Relaxed surfaces of GdAlSc22Te12S24 (Pmm2)

Miller indices refer to the conventional cell with roughly a = 11.7 Å, b = 10.2 Å, c = 12.5 Å. A slab's termination, or an adsorbate's site, needn't be the most stable one. Unless it was free, the lattice is the bulk crystal's, which may come from another functional.

A (010) slab (2 Al, 2 Gd, 48 S, 44 Sc and 24 Te atoms, net moment 14 μB), relaxed in r2SCAN+rVV10 with the first 60 atoms held:
120
Lattice="11.7029 0 0 0 12.5587 0 0 0 33.3011" pbc="T T F"
Te 5.851 0.029 12.77
Te 2.043 0.103 12.77
Te 9.66 0.103 12.77
Sc 0 2.179 12.77
Sc 3.933 2.225 12.77
Sc 7.77 2.225 12.77
S 1.955 3.866 12.77
S 5.851 3.921 12.77
S 9.747 3.866 12.77
S 2.035 8.693 12.77
S 5.851 8.718 12.77
S 9.667 8.693 12.77
Sc 3.931 10.421 12.77
Sc 7.772 10.421 12.77
Gd 0 10.511 12.77
S 0 2.464 15.303
S 3.903 2.465 15.31
S 7.8 2.465 15.31
Sc 1.949 4.137 15.315
Sc 5.851 4.135 15.336
Sc 9.753 4.137 15.315
Te 0 6.277 15.255
Sc 1.967 8.401 15.312
Sc 5.851 8.425 15.32
Sc 9.736 8.401 15.312
S 3.902 10.097 15.312
S 7.801 10.097 15.312
Te 3.904 6.278 15.452
Te 7.799 6.278 15.452
S 0 10.093 15.45
Sc 0 2.124 17.849
Sc 3.876 2.084 17.849
Sc 7.827 2.084 17.849
S 1.948 3.788 17.849
S 5.851 3.752 17.849
S 9.755 3.788 17.849
S 1.863 8.769 17.849
S 5.851 8.765 17.849
S 9.84 8.769 17.849
Al 0 10.253 17.849
Sc 3.884 10.426 17.849
Sc 7.819 10.426 17.849
Te 1.883 12.491 17.849
Te 5.851 12.541 17.849
Te 9.82 12.491 17.849
Te 3.904 6.278 20.246
Te 7.799 6.278 20.246
S 0 10.093 20.248
S 0 2.464 20.396
S 3.903 2.465 20.388
S 7.8 2.465 20.388
Sc 1.949 4.137 20.383
Sc 5.851 4.135 20.363
Sc 9.753 4.137 20.383
Te 0 6.277 20.443
Sc 1.967 8.401 20.386
Sc 5.851 8.425 20.378
Sc 9.736 8.401 20.386
S 3.902 10.097 20.386
S 7.801 10.097 20.386
Te 5.851 12.509 7.128
Te 1.877 12.465 7.266
Te 9.826 12.465 7.266
S 1.965 3.631 7.64
S 5.851 3.604 7.637
S 9.738 3.631 7.64
S 1.84 8.91 7.609
S 5.851 8.856 7.628
S 9.863 8.91 7.609
Sc 0 2.112 7.831
Sc 3.892 2.06 7.837
Sc 7.811 2.06 7.837
Sc 3.891 10.393 7.795
Sc 7.812 10.393 7.795
Al 0 10.316 7.881
Sc 1.954 4.125 10.142
Sc 5.851 4.131 10.118
Sc 9.749 4.125 10.142
Te 3.897 6.283 10.102
Te 7.805 6.283 10.102
Sc 1.946 8.426 10.128
Sc 5.851 8.431 10.143
Sc 9.757 8.426 10.128
S 0 10.156 10.147
Te 0 6.276 10.233
S 3.899 10.141 10.226
S 7.804 10.141 10.226
S 0 2.42 10.254
S 3.91 2.419 10.251
S 7.793 2.419 10.251
Te 5.851 0.028 22.93
S 1.955 3.921 22.91
S 9.748 3.921 22.91
S 5.851 3.975 22.903
S 2.037 8.635 22.913
S 9.666 8.635 22.913
S 5.851 8.667 22.91
Te 2.04 0.104 22.964
Te 9.663 0.104 22.964
Sc 0 2.193 22.999
Sc 3.934 2.233 22.999
Sc 7.769 2.233 22.999
Sc 3.929 10.405 23.007
Sc 7.774 10.405 23.007
Gd 0 10.493 22.984
Sc 1.95 4.165 25.341
Sc 5.851 4.193 25.344
Sc 9.753 4.165 25.341
Sc 5.851 8.406 25.348
Sc 1.973 8.384 25.356
Sc 9.73 8.384 25.356
S 0 2.611 25.499
S 3.916 2.637 25.507
S 7.787 2.637 25.507
S 3.91 9.96 25.509
S 7.792 9.96 25.509
S 0 9.878 25.626
Te 0 6.263 26.011
Te 3.903 6.289 26.079
Te 7.8 6.289 26.079

A (010) slab (2 Al, 2 Gd, 48 S, 44 Sc and 24 Te atoms, net moment 14 μB), relaxed in r2SCAN+rVV10 with the first 60 atoms held:
120
Lattice="11.7029 0 0 0 12.5587 0 0 0 33.2126" pbc="T T F"
Sc 0 2.124 12.77
Sc 3.876 2.084 12.77
Sc 7.827 2.084 12.77
S 1.948 3.788 12.77
S 5.851 3.752 12.77
S 9.755 3.788 12.77
S 1.863 8.769 12.77
S 5.851 8.765 12.77
S 9.84 8.769 12.77
Al 0 10.253 12.77
Sc 3.884 10.426 12.77
Sc 7.819 10.426 12.77
Te 1.883 12.491 12.77
Te 5.851 12.541 12.77
Te 9.82 12.491 12.77
Te 3.904 6.278 15.167
Te 7.799 6.278 15.167
S 0 10.093 15.168
S 0 2.464 15.316
S 3.903 2.465 15.309
S 7.8 2.465 15.309
Sc 1.949 4.137 15.303
Sc 5.851 4.135 15.283
Sc 9.753 4.137 15.303
Sc 1.967 8.401 15.307
Sc 5.851 8.425 15.299
Sc 9.736 8.401 15.307
S 3.902 10.097 15.307
S 7.801 10.097 15.307
Te 0 6.277 15.363
Te 5.851 0.029 17.849
Te 2.043 0.103 17.849
Te 9.66 0.103 17.849
Sc 0 2.179 17.849
Sc 3.933 2.225 17.849
Sc 7.77 2.225 17.849
S 1.955 3.866 17.849
S 5.851 3.921 17.849
S 9.747 3.866 17.849
S 2.035 8.693 17.849
S 5.851 8.718 17.849
S 9.667 8.693 17.849
Sc 3.931 10.421 17.849
Sc 7.772 10.421 17.849
Gd 0 10.511 17.849
Te 0 6.277 20.335
S 0 2.464 20.382
S 3.903 2.465 20.39
S 7.8 2.465 20.39
Sc 1.949 4.137 20.395
Sc 5.851 4.135 20.415
Sc 9.753 4.137 20.395
Sc 1.967 8.401 20.392
Sc 5.851 8.425 20.4
Sc 9.736 8.401 20.392
S 3.902 10.097 20.391
S 7.801 10.097 20.391
Te 3.904 6.278 20.532
Te 7.799 6.278 20.532
S 0 10.093 20.53
Te 2.036 0.117 7.026
Te 9.667 0.117 7.026
Te 5.851 0.052 7.243
S 1.942 3.741 7.661
S 9.76 3.741 7.661
S 5.851 3.766 7.667
S 2.068 8.836 7.665
S 9.635 8.836 7.665
S 5.851 8.897 7.666
Sc 0 2.18 7.797
Sc 3.911 2.212 7.815
Sc 7.792 2.212 7.815
Gd 0 10.505 7.755
Sc 3.929 10.462 7.843
Sc 7.774 10.462 7.843
S 0 2.399 10.231
S 3.893 2.405 10.245
S 7.81 2.405 10.245
Sc 1.944 4.128 10.168
Sc 5.851 4.122 10.191
Sc 9.759 4.128 10.168
Te 0 6.281 10.196
Sc 1.972 8.414 10.162
Sc 5.851 8.439 10.17
Sc 9.731 8.414 10.162
Te 3.907 6.277 10.337
Te 7.795 6.277 10.337
S 3.901 10.157 10.263
S 7.802 10.157 10.263
S 0 10.139 10.36
S 1.947 3.845 22.913
S 5.851 3.806 22.919
S 9.756 3.845 22.913
S 1.866 8.72 22.908
S 5.851 8.716 22.912
S 9.836 8.72 22.908
Te 1.887 12.494 22.915
Te 5.851 12.546 22.945
Te 9.816 12.494 22.915
Sc 0 2.135 23.012
Sc 3.874 2.1 23.012
Sc 7.829 2.1 23.012
Al 0 10.243 23.031
Sc 3.885 10.425 22.998
Sc 7.818 10.425 22.998
Sc 5.851 4.131 25.327
Sc 1.951 4.155 25.334
Sc 9.752 4.155 25.334
Sc 1.938 8.434 25.332
Sc 5.851 8.425 25.326
Sc 9.765 8.434 25.332
S 0 10.056 25.385
S 0 2.617 25.52
S 3.889 2.594 25.514
S 7.814 2.594 25.514
S 3.891 9.966 25.503
S 7.811 9.966 25.503
Te 3.9 6.289 25.93
Te 7.803 6.289 25.93
Te 0 6.315 26.031

A (021) slab (3 Al, 3 Gd, 72 S, 66 Sc and 36 Te atoms, net moment 21 μB), relaxed in r2SCAN+rVV10 with the first 60 atoms held:
180
Lattice="11.7029 0 0 0 27.0941 0 0 0 27.8079" pbc="T T F"
S 0 1.335 12.412
S 3.903 1.332 12.419
S 7.8 1.332 12.419
S 2.035 8.059 12.399
S 5.851 8.082 12.408
S 9.667 8.059 12.399
S 0 14.877 12.424
S 3.903 14.88 12.417
S 7.8 14.88 12.417
S 1.863 21.677 12.428
S 5.851 21.673 12.426
S 9.84 21.677 12.428
Sc 3.931 9.661 13.047
Sc 7.772 9.661 13.047
Sc 1.949 16.432 13.04
Sc 5.851 16.438 13.02
Sc 9.753 16.432 13.04
Al 0 23.052 12.984
Sc 3.884 23.213 13.049
Sc 7.819 23.213 13.049
Sc 1.949 2.881 13.051
Sc 5.851 2.872 13.069
Sc 9.753 2.881 13.051
Gd 0 9.745 13.081
Te 3.904 18.469 13.716
Te 7.799 18.469 13.716
Te 0 4.887 13.797
Te 1.883 25.127 13.823
Te 9.82 25.127 13.823
Te 5.851 25.173 13.842
Te 2.043 11.738 13.887
Te 5.851 11.669 13.859
Te 9.66 11.738 13.887
Te 0 18.393 13.897
Te 3.904 4.815 13.98
Te 7.799 4.815 13.98
Sc 3.876 0.027 14.63
Sc 7.827 0.027 14.63
Sc 0 0.065 14.645
Sc 1.967 6.834 14.646
Sc 9.736 6.834 14.646
Sc 1.967 20.384 14.641
Sc 5.851 20.409 14.643
Sc 9.736 20.384 14.641
Sc 5.851 6.854 14.663
Sc 0 13.662 14.665
Sc 3.933 13.705 14.683
Sc 7.77 13.705 14.683
S 0 22.004 15.148
S 1.948 1.607 15.269
S 5.851 1.574 15.255
S 9.755 1.607 15.269
S 3.902 8.407 15.282
S 7.801 8.407 15.282
S 1.955 15.227 15.298
S 9.747 15.227 15.298
S 5.851 15.277 15.319
S 3.902 21.956 15.278
S 7.801 21.956 15.278
S 0 8.351 15.409
S 0 3.463 7.736
S 3.919 3.473 7.748
S 7.784 3.473 7.748
S 5.851 10.223 7.701
S 1.831 10.279 7.715
S 9.872 10.279 7.715
S 3.885 16.945 7.712
S 7.818 16.945 7.712
S 0 16.96 7.721
S 2.089 23.67 7.709
S 5.851 23.735 7.749
S 9.614 23.67 7.709
Gd 0 25.143 8.422
Sc 1.955 4.807 8.509
Sc 5.851 4.837 8.517
Sc 9.748 4.807 8.509
Al 0 11.456 8.53
Sc 3.889 11.558 8.469
Sc 7.814 11.558 8.469
Sc 1.946 18.309 8.486
Sc 5.851 18.274 8.482
Sc 9.757 18.309 8.486
Sc 3.934 25.105 8.527
Sc 7.769 25.105 8.527
Te 3.889 6.987 8.794
Te 7.814 6.987 8.794
Te 0 20.473 8.805
Te 2.027 0.235 8.893
Te 9.676 0.235 8.893
Te 1.883 13.615 8.91
Te 9.82 13.615 8.91
Te 5.851 13.661 8.907
Te 5.851 0.155 8.998
Te 0 6.896 9.038
Te 3.918 20.378 9.069
Te 7.785 20.378 9.069
Sc 0 2.084 9.886
Sc 3.925 2.129 9.914
Sc 7.778 2.129 9.914
Sc 1.95 8.86 9.863
Sc 5.851 8.85 9.865
Sc 9.752 8.86 9.863
Sc 0 15.607 9.88
Sc 3.877 15.558 9.861
Sc 7.826 15.558 9.861
Sc 1.968 22.344 9.872
Sc 9.735 22.344 9.872
Sc 5.851 22.375 9.905
S 0 10.434 10.545
S 1.95 3.632 10.642
S 9.753 3.632 10.642
S 3.906 10.382 10.608
S 7.797 10.382 10.608
S 1.95 17.12 10.613
S 5.851 17.075 10.589
S 9.753 17.12 10.613
S 3.895 23.906 10.64
S 7.808 23.906 10.64
S 5.851 3.686 10.671
S 0 23.848 10.709
S 1.866 6.165 17.079
S 5.851 6.163 17.08
S 9.837 6.165 17.079
S 0 12.923 17.064
S 3.914 12.92 17.07
S 7.789 12.92 17.07
S 2.023 19.672 17.062
S 5.851 19.676 17.063
S 9.68 19.672 17.062
S 0 26.45 17.085
S 3.889 26.467 17.073
S 7.813 26.467 17.073
Sc 1.943 0.916 17.809
Sc 5.851 0.925 17.782
Sc 9.76 0.916 17.809
Al 0 7.523 17.78
Sc 3.886 7.685 17.815
Sc 7.817 7.685 17.815
Sc 1.955 14.436 17.826
Sc 9.748 14.436 17.826
Sc 3.926 21.228 17.83
Sc 7.777 21.228 17.83
Sc 5.851 14.433 17.86
Gd 0 21.364 17.853
Te 3.895 2.887 18.641
Te 7.808 2.887 18.641
Te 1.872 9.568 18.62
Te 9.831 9.568 18.62
Te 5.851 23.247 18.595
Te 0 16.38 18.687
Te 5.851 9.545 18.84
Te 0 2.834 18.858
Te 3.902 16.328 18.885
Te 7.801 16.328 18.885
Te 2.05 23.18 19.074
Te 9.653 23.18 19.074
Sc 1.936 4.982 19.204
Sc 5.851 4.973 19.196
Sc 9.767 4.982 19.204
Sc 0 11.711 19.183
Sc 3.885 11.666 19.163
Sc 7.818 11.666 19.163
Sc 1.968 18.478 19.201
Sc 5.851 18.484 19.195
Sc 9.735 18.478 19.201
Sc 0 25.317 19.246
Sc 3.919 25.356 19.236
Sc 7.784 25.356 19.236
S 0 6.439 19.895
S 3.891 6.312 19.97
S 7.812 6.312 19.97
S 1.962 13.032 19.959
S 5.851 13.002 19.953
S 9.741 13.032 19.959
S 0 19.74 20.047
S 3.919 19.849 19.968
S 7.784 19.849 19.968
S 1.945 26.697 19.98
S 5.851 26.72 19.992
S 9.758 26.697 19.98

A (101) slab (2 Al, 2 Gd, 48 S, 44 Sc and 24 Te atoms, net moment 14 μB), relaxed in r2SCAN+rVV10 with the first 40 atoms held:
120
Lattice="10.1592 0 0 0 17.1662 0 0 0 30.2" pbc="T T F"
S 2.681 1.804 13.413
S 7.478 1.804 13.413
S 5.08 10.432 13.371
Al 5.08 1.687 13.522
S 0 10.308 13.487
Sc 2.566 10.152 13.633
Sc 7.593 10.152 13.633
Gd 0 1.498 13.699
Sc 2.543 4.383 13.699
Sc 7.617 4.383 13.699
Te 2.682 7.256 13.669
Te 7.477 7.256 13.669
Sc 0 12.858 13.734
Sc 5.08 12.999 13.679
Te 0 15.698 13.67
Te 5.08 15.932 13.671
S 5.08 4.042 13.874
S 0 4.216 13.948
S 2.541 12.702 13.919
S 7.619 12.702 13.919
S 2.542 4.461 16.271
S 7.617 4.461 16.271
S 0 13.005 16.3
S 5.08 13.066 16.252
Te 5.08 1.333 16.426
Sc 0 4.244 16.513
Sc 5.08 4.208 16.482
Te 2.682 9.911 16.518
Te 7.477 9.911 16.518
Sc 2.546 12.811 16.489
Sc 7.613 12.811 16.489
Sc 5.08 15.612 16.543
Sc 2.55 7.013 16.557
Sc 7.609 7.013 16.557
Sc 0 15.572 16.58
Te 0 1.317 16.659
S 0 6.799 16.757
S 5.08 6.764 16.789
S 2.533 15.363 16.775
S 7.626 15.363 16.775
S 0 5.197 7.478
S 5.08 5.191 7.511
S 2.541 13.77 7.498
S 7.619 13.77 7.498
Te 2.584 1.892 7.868
Te 7.575 1.892 7.868
Te 0 10.464 7.905
Te 5.08 10.48 7.867
Sc 2.536 4.784 8.041
Sc 7.623 4.784 8.041
Sc 5.08 13.367 8.037
Sc 0 13.345 8.053
S 2.539 7.375 8.238
S 7.62 7.375 8.238
Sc 0 7.593 8.179
Sc 5.08 7.596 8.16
S 0 15.942 8.228
S 5.08 15.96 8.24
Sc 2.543 16.171 8.163
Sc 7.616 16.171 8.163
S 5.08 7.702 10.638
S 2.544 16.282 10.645
S 7.616 16.282 10.645
Sc 2.54 1.712 10.747
Sc 7.619 1.712 10.747
S 0 7.688 10.67
Te 2.431 4.598 10.818
Te 7.728 4.598 10.818
Sc 2.543 7.509 10.814
Sc 7.616 7.509 10.814
Sc 0 10.27 10.813
Sc 5.08 10.303 10.756
Te 0 13.152 10.834
Te 5.08 13.196 10.814
Sc 0 16.059 10.794
Sc 5.08 16.107 10.827
S 0 1.425 10.98
S 5.08 1.512 11.149
S 2.539 10.043 11.071
S 7.621 10.043 11.071
S 2.538 7.12 19.119
S 7.622 7.12 19.119
S 5.08 15.727 19.096
S 0 15.672 19.15
Sc 5.08 1.106 19.318
Te 0 3.955 19.379
Te 5.08 4.008 19.363
Sc 0 6.843 19.411
Sc 5.08 6.916 19.442
Sc 2.524 9.656 19.374
Sc 7.635 9.656 19.374
Te 2.445 12.57 19.361
Te 7.714 12.57 19.361
Sc 2.55 15.456 19.41
Sc 7.609 15.456 19.41
S 2.541 0.88 19.55
S 7.618 0.88 19.55
Sc 0 1.029 19.46
S 5.08 9.518 19.549
S 0 9.422 19.566
S 5.08 1.26 21.916
Al 5.08 9.676 21.853
S 2.659 9.804 21.945
S 7.5 9.804 21.945
Sc 2.565 0.985 22.031
Sc 7.594 0.985 22.031
S 0 1.129 22.023
Sc 5.08 3.859 22.136
Sc 2.526 12.412 22.138
Sc 7.633 12.412 22.138
Sc 0 3.71 22.163
Gd 0 9.488 22.243
Te 0 6.512 22.328
Te 5.08 6.847 22.3
Te 2.653 15.27 22.312
Te 7.506 15.27 22.312
S 5.08 11.83 22.633
S 2.554 3.383 22.698
S 7.605 3.383 22.698
S 0 12.105 22.748

A (011) slab (2 Al, 2 Gd, 48 S, 44 Sc and 24 Te atoms, net moment 14 μB), relaxed in r2SCAN+rVV10 with the first 63 atoms held:
120
Lattice="11.7029 0 0 0 16.1533 0 0 0 32.0795" pbc="T T F"
Te 0 9.706 12.007
Te 3.904 9.584 12.161
Te 7.799 9.584 12.161
S 5.851 6.112 12.436
S 1.948 6.14 12.458
S 9.755 6.14 12.458
Sc 3.931 14.491 12.681
Sc 7.772 14.491 12.681
Gd 0 14.562 12.737
Sc 1.967 11.322 13.387
Sc 5.851 11.336 13.408
Sc 9.736 11.322 13.387
S 0 3.509 13.606
S 3.903 3.514 13.6
S 7.8 3.514 13.6
Te 5.851 0.022 14.043
Te 2.043 0.08 14.09
Te 9.66 0.08 14.09
S 3.902 12.64 14.453
S 7.801 12.64 14.453
Sc 1.949 4.817 14.648
Sc 5.851 4.829 14.631
Sc 9.753 4.817 14.648
S 0 12.55 14.558
Sc 0 1.694 15.395
Sc 3.933 1.73 15.424
Sc 7.77 1.73 15.424
S 1.863 10.013 15.591
S 5.851 10.009 15.588
S 9.84 10.013 15.591
Te 3.904 6.568 15.888
Te 7.799 6.568 15.888
Te 0 6.443 16.04
S 1.955 3.006 16.456
S 5.851 3.049 16.491
S 9.747 3.006 16.456
Al 0 11.166 16.524
Sc 3.884 11.301 16.633
Sc 7.819 11.301 16.633
Sc 1.967 8.13 17.332
Sc 9.736 8.13 17.332
Sc 5.851 8.154 17.341
S 0 0.323 17.544
S 3.903 0.318 17.55
S 7.8 0.318 17.55
Te 1.883 12.906 17.932
Te 9.82 12.906 17.932
Te 5.851 12.945 17.963
S 0 9.533 18.288
S 3.902 9.449 18.399
S 7.801 9.449 18.399
Sc 1.949 1.615 18.606
Sc 5.851 1.601 18.621
Sc 9.753 1.615 18.606
Sc 0 14.61 19.31
Sc 3.876 14.579 19.285
Sc 7.827 14.579 19.285
S 2.035 6.759 19.492
S 5.851 6.778 19.508
S 9.667 6.759 19.492
Te 0 3.316 19.905
Te 3.904 3.194 20.059
Te 7.799 3.194 20.059
S 1.866 0.42 7.733
S 5.851 0.393 7.653
S 9.837 0.42 7.733
Te 3.779 12.891 8.141
Te 7.924 12.891 8.141
Al 0 1.201 8.835
Sc 3.934 1.434 8.796
Sc 7.769 1.434 8.796
Sc 5.851 14.448 9.245
Sc 2.21 14.657 9.44
Sc 9.493 14.657 9.44
S 3.891 6.848 9.649
S 7.812 6.848 9.649
S 0 6.855 9.653
Te 5.851 3.388 9.793
Te 1.887 3.201 9.965
Te 9.815 3.201 9.965
S 0 15.696 10.364
S 4.003 15.934 10.6
S 7.7 15.934 10.6
Sc 1.951 7.91 10.784
Sc 5.851 7.897 10.783
Sc 9.752 7.91 10.784
Sc 0 4.909 11.297
Sc 3.872 4.878 11.272
Sc 7.831 4.878 11.272
S 2.048 13.153 11.615
S 9.654 13.153 11.615
S 5.851 13.177 11.653
S 1.965 15.855 20.412
S 9.738 15.855 20.412
S 5.851 15.868 20.493
Sc 3.929 8.029 20.643
Sc 7.774 8.029 20.643
Gd 0 8.154 20.679
Sc 1.96 5.018 21.204
Sc 5.851 5.032 21.2
Sc 9.743 5.018 21.204
S 0 13.001 21.362
S 3.77 13.115 21.4
S 7.933 13.115 21.4
Te 5.851 9.676 22.141
Sc 5.851 14.099 22.185
S 3.916 6.107 22.332
S 7.787 6.107 22.332
S 0 5.996 22.373
Te 2.041 9.484 22.474
Te 9.661 9.484 22.474
Sc 1.721 14.395 22.523
Sc 9.982 14.395 22.523
Sc 0 11.423 23.274
Sc 3.873 11.518 23.26
Sc 7.83 11.518 23.26
Te 0 16.107 23.787
S 1.932 12.621 24.335
S 9.771 12.621 24.335
S 5.851 12.794 24.257
